Relaxed crystal structures

Y2WO6 (P2/c), relaxed in r2SCAN:
{"group": "P2/c", "cell": {"a": 7.621, "b": 5.339, "c": 11.363, "beta": 104.46}, "sites": [["Y", "2e", 0, 0.182, 0.25], ["Y", "2f", 0.5, 0.2374, 0.25], ["Y", "4g", 0.2984, 0.3113, 0.9222], ["W", "4g", 0.221, 0.2469, 0.613], ["O", "4g", 0.0095, 0.1419, 0.8883], ["O", "4g", 0.1346, 0.348, 0.4525], ["O", "4g", 0.2103, 0.4872, 0.2281], ["O", "4g", 0.2848, 0.037, 0.7711], ["O", "4g", 0.3516, 0.0208, 0.0702], ["O", "4g", 0.4369, 0.4627, 0.6036]]}

Ba2YWO6 (Fm-3m), relaxed in r2SCAN:
{"group": "Fm-3m", "cell": {"a": 8.401}, "sites": [["Ba", "8c", 0.25, 0.25, 0.25], ["Y", "4a", 0, 0, 0], ["W", "4b", 0.5, 0.5, 0.5], ["O", "24e", 0.2661, 0, 0]]}

WBO4 (I41/amd), relaxed in r2SCAN:
{"group": "I4_1/amd", "origin": 2, "cell": {"a": 6.279, "c": 5.385}, "sites": [["W", "4a", 0, 0.75, 0.125], ["B", "4b", 0, 0.25, 0.375], ["O", "16h", 0, 0.0767, 0.1933]]}

TiWO4 (I41md), relaxed in r2SCAN:
{"group": "I4_1md", "cell": {"a": 6.658, "c": 5.911}, "sites": [["W", "4a", 0, 0, 0], ["Ti", "4a", 0, 0, 0.52], ["O", "8b", 0, 0.2002, 0.2489], ["O", "8b", 0, 0.2057, 0.7565]]}

VWO4 (I41md), relaxed in r2SCAN:
{"group": "I4_1md", "cell": {"a": 6.605, "c": 5.975}, "sites": [["W", "4a", 0, 0, 0], ["V", "4a", 0, 0, 0.5194], ["O", "8b", 0, 0.197, 0.2528], ["O", "8b", 0, 0.203, 0.7796]]}

WBO3 (R-3c), relaxed in r2SCAN:
{"group": "R-3c", "cell": {"a": 4.789, "c": 15.153}, "sites": [["W", "6b", 0, 0, 0], ["B", "6a", 0, 0, 0.25], ["O", "18e", 0.2876, 0, 0.25]]}

TiWO4 (P21/c), relaxed in r2SCAN:
{"group": "P2_1/c", "cell": {"a": 5.867, "b": 4.721, "c": 5.571, "beta": 121.87}, "sites": [["W", "2a", 0, 0, 0], ["Ti", "2b", 0.5, 0, 0], ["O", "4e", 0.1455, 0.2936, 0.297], ["O", "4e", 0.6533, 0.2975, 0.2989]]}

HfWO4 (P21/c), relaxed in r2SCAN:
{"group": "P2_1/c", "cell": {"a": 6.316, "b": 4.796, "c": 5.723, "beta": 123.53}, "sites": [["W", "2a", 0, 0, 0], ["Hf", "2b", 0.5, 0, 0], ["O", "4e", 0.1438, 0.2968, 0.2966], ["O", "4e", 0.6535, 0.3093, 0.3006]]}

Sc3WO6 (Ia-3), relaxed in r2SCAN:
{"group": "Ia-3", "cell": {"a": 9.849}, "sites": [["W", "8b", 0.25, 0.25, 0.25], ["Sc", "24d", 0.9667, 0, 0.25], ["O", "48e", 0.3924, 0.1515, 0.3799]]}
